Relaxed surfaces of CsW3Nb6N36Si18 (P-6m2)

Miller indices refer to the conventional cell with roughly a = 8.8 Å, c = 12.8 Å. A slab's termination, or an adsorbate's site, needn't be the most stable one. Unless it was free, the lattice is the bulk crystal's, which may come from another functional.

A (0001) slab with O added as an adsorbate (2 Cs, 72 N, 12 Nb, 1 O, 36 Si and 6 W atoms), relaxed in RPBE with the first 73 atoms held:
129
Lattice="8.8869 0 0 0.0004 15.3923 0 0 0 29.8406" pbc="T T F"
Cs 0.001 15.388 7.322
N 1.474 0.85 10.13
N 7.412 0.85 10.13
N 4.443 0.851 10.134
N 0 3.407 10.134
N 2.958 3.417 10.13
N 5.929 3.417 10.13
N 1.483 5.983 10.128
N 4.444 5.98 10.126
N 7.404 5.983 10.128
N 0 8.549 10.132
N 2.959 8.555 10.129
N 5.928 8.555 10.129
N 1.483 11.124 10.136
N 4.444 11.12 10.136
N 7.404 11.124 10.136
N 0 13.692 10.133
N 2.955 13.69 10.142
N 5.932 13.69 10.142
Si 0 6.838 10.649
Si 2.964 6.842 10.644
Si 5.923 6.842 10.644
Si 4.444 9.404 10.648
Si 0 1.719 10.705
Si 2.969 1.717 10.67
Si 5.918 1.716 10.67
Si 1.481 4.279 10.658
Si 4.443 4.276 10.653
Si 7.406 4.279 10.658
Si 1.479 9.405 10.653
Si 7.408 9.405 10.653
Si 0 11.962 10.671
Si 2.965 11.97 10.668
Si 5.922 11.97 10.668
Si 1.488 14.534 10.709
Si 4.444 14.538 10.677
Si 7.4 14.534 10.709
N 0 1.668 12.429
N 2.989 1.722 12.41
N 5.898 1.722 12.41
N 4.444 4.235 12.398
N 1.447 4.288 12.403
N 7.44 4.288 12.403
N 0 6.802 12.397
N 2.992 6.858 12.391
N 5.895 6.858 12.391
N 1.448 9.429 12.401
N 4.444 9.375 12.395
N 7.439 9.429 12.401
N 0 11.944 12.413
N 2.993 11.996 12.411
N 5.894 11.996 12.411
N 4.444 14.502 12.417
N 1.447 14.557 12.432
N 7.441 14.557 12.432
W 4.444 7.696 13.642
W 0 0 13.698
Nb 2.964 0.002 13.686
Nb 5.923 0.002 13.686
Nb 1.483 2.567 13.679
W 4.443 2.565 13.671
Nb 7.403 2.567 13.679
W 0 5.131 13.663
Nb 2.963 5.128 13.656
Nb 5.924 5.128 13.656
Nb 1.479 7.698 13.655
Nb 7.408 7.698 13.655
W 0 10.262 13.67
Nb 2.96 10.263 13.662
Nb 5.927 10.263 13.662
Nb 1.481 12.825 13.684
W 4.444 12.827 13.678
Nb 7.406 12.825 13.684
N 7.481 9.442 14.752
N 2.998 1.733 14.935
N 5.891 1.731 14.936
N 8.886 1.677 14.942
N 4.443 4.242 14.919
N 1.446 4.296 14.922
N 7.434 4.303 14.926
N 0.012 6.806 14.921
N 2.994 6.86 14.909
N 5.883 6.869 14.913
N 1.457 9.412 14.927
N 4.447 9.355 14.91
N 8.884 11.94 14.942
N 2.994 11.976 14.938
N 5.896 11.994 14.937
N 4.441 14.495 14.937
N 1.451 14.553 14.944
N 7.436 14.552 14.945
Si 2.963 1.71 16.69
Si 5.921 1.711 16.691
Si 8.885 1.709 16.696
Si 1.474 4.284 16.677
Si 4.441 4.278 16.674
Si 7.404 4.287 16.681
Si 2.958 6.845 16.662
Si 5.925 6.872 16.673
Si 8.873 6.873 16.688
Si 1.445 9.4 16.69
Si 4.464 9.391 16.664
Si 5.944 11.941 16.703
Si 8.866 11.939 16.708
Si 2.962 11.96 16.692
Si 1.475 14.528 16.699
Si 4.445 14.524 16.694
Si 7.407 14.529 16.702
N 4.442 0.848 17.198
N 1.483 0.854 17.201
N 7.4 0.856 17.203
N 2.957 3.426 17.188
N 5.924 3.428 17.191
N 8.883 3.425 17.193
N 1.479 5.994 17.176
N 4.44 5.987 17.179
N 7.396 6 17.184
N 0.003 8.545 17.246
N 2.958 8.553 17.179
N 1.481 11.108 17.201
N 4.446 11.095 17.199
N 2.96 13.672 17.203
N 5.925 13.672 17.196
N 8.886 13.669 17.2
N 5.889 8.536 17.258
N 7.402 11.118 17.251
Si 7.404 9.401 17.91
O 7.323 9.367 19.486
Cs 4.963 8.665 20.555

A (0001) slab with O added as an adsorbate (2 Cs, 72 N, 12 Nb, 1 O, 36 Si and 6 W atoms), relaxed in RPBE with the first 73 atoms held:
129
Lattice="8.8869 0 0 0.0004 15.3923 0 0 0 29.8406" pbc="T T F"
Cs 0.001 15.388 7.322
N 1.474 0.85 10.13
N 7.412 0.85 10.13
N 4.443 0.851 10.134
N 0 3.407 10.134
N 2.958 3.417 10.13
N 5.929 3.417 10.13
N 1.483 5.983 10.128
N 4.444 5.98 10.126
N 7.404 5.983 10.128
N 0 8.549 10.132
N 2.959 8.555 10.129
N 5.928 8.555 10.129
N 1.483 11.124 10.136
N 4.444 11.12 10.136
N 7.404 11.124 10.136
N 0 13.692 10.133
N 2.955 13.69 10.142
N 5.932 13.69 10.142
Si 0 6.838 10.649
Si 2.964 6.842 10.644
Si 5.923 6.842 10.644
Si 4.444 9.404 10.648
Si 0 1.719 10.705
Si 2.969 1.717 10.67
Si 5.918 1.716 10.67
Si 1.481 4.279 10.658
Si 4.443 4.276 10.653
Si 7.406 4.279 10.658
Si 1.479 9.405 10.653
Si 7.408 9.405 10.653
Si 0 11.962 10.671
Si 2.965 11.97 10.668
Si 5.922 11.97 10.668
Si 1.488 14.534 10.709
Si 4.444 14.538 10.677
Si 7.4 14.534 10.709
N 0 1.668 12.429
N 2.989 1.722 12.41
N 5.898 1.722 12.41
N 4.444 4.235 12.398
N 1.447 4.288 12.403
N 7.44 4.288 12.403
N 0 6.802 12.397
N 2.992 6.858 12.391
N 5.895 6.858 12.391
N 1.448 9.429 12.401
N 4.444 9.375 12.395
N 7.439 9.429 12.401
N 0 11.944 12.413
N 2.993 11.996 12.411
N 5.894 11.996 12.411
N 4.444 14.502 12.417
N 1.447 14.557 12.432
N 7.441 14.557 12.432
W 4.444 7.696 13.642
W 0 0 13.698
Nb 2.964 0.002 13.686
Nb 5.923 0.002 13.686
Nb 1.483 2.567 13.679
W 4.443 2.565 13.671
Nb 7.403 2.567 13.679
W 0 5.131 13.663
Nb 2.963 5.128 13.656
Nb 5.924 5.128 13.656
Nb 1.479 7.698 13.655
Nb 7.408 7.698 13.655
W 0 10.262 13.67
Nb 2.96 10.263 13.662
Nb 5.927 10.263 13.662
Nb 1.481 12.825 13.684
W 4.444 12.827 13.678
Nb 7.406 12.825 13.684
N 0.002 6.753 14.748
N 0 1.686 14.945
N 2.997 1.733 14.935
N 5.89 1.732 14.934
N 4.443 4.244 14.918
N 1.463 4.297 14.927
N 7.426 4.298 14.932
N 3.002 6.852 14.902
N 5.885 6.851 14.911
N 1.441 9.422 14.929
N 4.442 9.365 14.917
N 7.446 9.422 14.928
N 0 11.931 14.936
N 2.997 11.986 14.931
N 5.89 11.985 14.931
N 4.444 14.495 14.94
N 1.45 14.556 14.946
N 7.438 14.556 14.946
Si 0.001 1.722 16.698
Si 2.965 1.719 16.689
Si 5.925 1.722 16.689
Si 1.47 4.312 16.682
Si 4.447 4.28 16.672
Si 7.421 4.318 16.696
Si 2.94 6.838 16.656
Si 5.951 6.841 16.678
Si 1.453 9.382 16.696
Si 4.443 9.396 16.673
Si 7.428 9.384 16.696
Si 0 11.964 16.694
Si 2.962 11.965 16.687
Si 5.924 11.965 16.687
Si 1.48 14.539 16.701
Si 4.444 14.534 16.695
Si 7.408 14.54 16.701
N 1.485 0.863 17.205
N 4.445 0.856 17.199
N 7.403 0.864 17.204
N 0.004 3.435 17.2
N 2.96 3.433 17.194
N 5.93 3.433 17.187
N 1.51 5.987 17.241
N 4.441 5.992 17.174
N 7.393 5.996 17.242
N 2.956 8.543 17.186
N 5.928 8.549 17.182
N 1.485 11.111 17.188
N 4.442 11.104 17.19
N 7.401 11.113 17.187
N 0 13.677 17.205
N 2.961 13.679 17.201
N 5.927 13.68 17.201
N 8.883 8.566 17.259
Si 8.881 6.851 17.905
O 0.082 6.796 19.48
Cs 2.424 6.054 20.557

A (0001) slab (2 Cs, 72 N, 12 Nb, 36 Si and 6 W atoms), relaxed in RPBE with the first 73 atoms held:
128
Lattice="8.8869 0 0 0.0004 15.3923 0 0 0 29.8406" pbc="T T F"
Cs 0.001 15.388 7.322
N 1.474 0.85 10.13
N 7.412 0.85 10.13
N 4.443 0.851 10.134
N 0 3.407 10.134
N 2.958 3.417 10.13
N 5.929 3.417 10.13
N 1.483 5.983 10.128
N 4.444 5.98 10.126
N 7.404 5.983 10.128
N 0 8.549 10.132
N 2.959 8.555 10.129
N 5.928 8.555 10.129
N 1.483 11.124 10.136
N 4.444 11.12 10.136
N 7.404 11.124 10.136
N 0 13.692 10.133
N 2.955 13.69 10.142
N 5.932 13.69 10.142
Si 0 6.838 10.649
Si 2.964 6.842 10.644
Si 5.923 6.842 10.644
Si 4.444 9.404 10.648
Si 0 1.719 10.705
Si 2.969 1.717 10.67
Si 5.918 1.716 10.67
Si 1.481 4.279 10.658
Si 4.443 4.276 10.653
Si 7.406 4.279 10.658
Si 1.479 9.405 10.653
Si 7.408 9.405 10.653
Si 0 11.962 10.671
Si 2.965 11.97 10.668
Si 5.922 11.97 10.668
Si 1.488 14.534 10.709
Si 4.444 14.538 10.677
Si 7.4 14.534 10.709
N 0 1.668 12.429
N 2.989 1.722 12.41
N 5.898 1.722 12.41
N 4.444 4.235 12.398
N 1.447 4.288 12.403
N 7.44 4.288 12.403
N 0 6.802 12.397
N 2.992 6.858 12.391
N 5.895 6.858 12.391
N 1.448 9.429 12.401
N 4.444 9.375 12.395
N 7.439 9.429 12.401
N 0 11.944 12.413
N 2.993 11.996 12.411
N 5.894 11.996 12.411
N 4.444 14.502 12.417
N 1.447 14.557 12.432
N 7.441 14.557 12.432
W 4.444 7.696 13.642
W 0 0 13.698
Nb 2.964 0.002 13.686
Nb 5.923 0.002 13.686
Nb 1.483 2.567 13.679
W 4.443 2.565 13.671
Nb 7.403 2.567 13.679
W 0 5.131 13.663
Nb 2.963 5.128 13.656
Nb 5.924 5.128 13.656
Nb 1.479 7.698 13.655
Nb 7.408 7.698 13.655
W 0 10.262 13.67
Nb 2.96 10.263 13.662
Nb 5.927 10.263 13.662
Nb 1.481 12.825 13.684
W 4.444 12.827 13.678
Nb 7.406 12.825 13.684
N 0 1.679 14.946
N 2.995 1.733 14.94
N 5.891 1.733 14.94
N 4.444 4.248 14.928
N 1.45 4.3 14.93
N 7.437 4.3 14.93
N 0 6.806 14.924
N 2.997 6.861 14.908
N 5.89 6.861 14.908
N 1.454 9.419 14.931
N 4.444 9.365 14.913
N 7.433 9.419 14.931
N 0 11.931 14.942
N 2.997 11.984 14.938
N 5.89 11.984 14.938
N 4.444 14.499 14.944
N 1.452 14.554 14.95
N 7.436 14.554 14.949
Si 2.956 6.838 16.631
Si 5.931 6.839 16.632
Si 4.444 9.415 16.637
Si 0 1.709 16.693
Si 2.964 1.71 16.688
Si 5.922 1.71 16.688
Si 1.479 4.274 16.673
Si 4.444 4.266 16.669
Si 7.408 4.275 16.673
Si 0 6.842 16.664
Si 1.475 9.413 16.671
Si 7.412 9.413 16.671
Si 0 11.972 16.688
Si 2.963 11.975 16.683
Si 5.924 11.975 16.683
Si 1.48 14.538 16.697
Si 4.444 14.534 16.692
Si 7.408 14.538 16.697
N 1.485 0.859 17.212
N 4.443 0.853 17.209
N 7.402 0.859 17.212
N 0 3.425 17.205
N 2.961 3.429 17.205
N 5.926 3.429 17.205
N 1.489 5.994 17.2
N 4.443 5.996 17.208
N 7.398 5.994 17.2
N 0 8.547 17.207
N 2.969 8.546 17.211
N 5.918 8.546 17.21
N 1.486 11.113 17.21
N 4.444 11.103 17.207
N 7.402 11.113 17.21
N 0 13.677 17.215
N 2.961 13.68 17.212
N 5.926 13.68 17.213
Cs 4.44 7.641 20.017
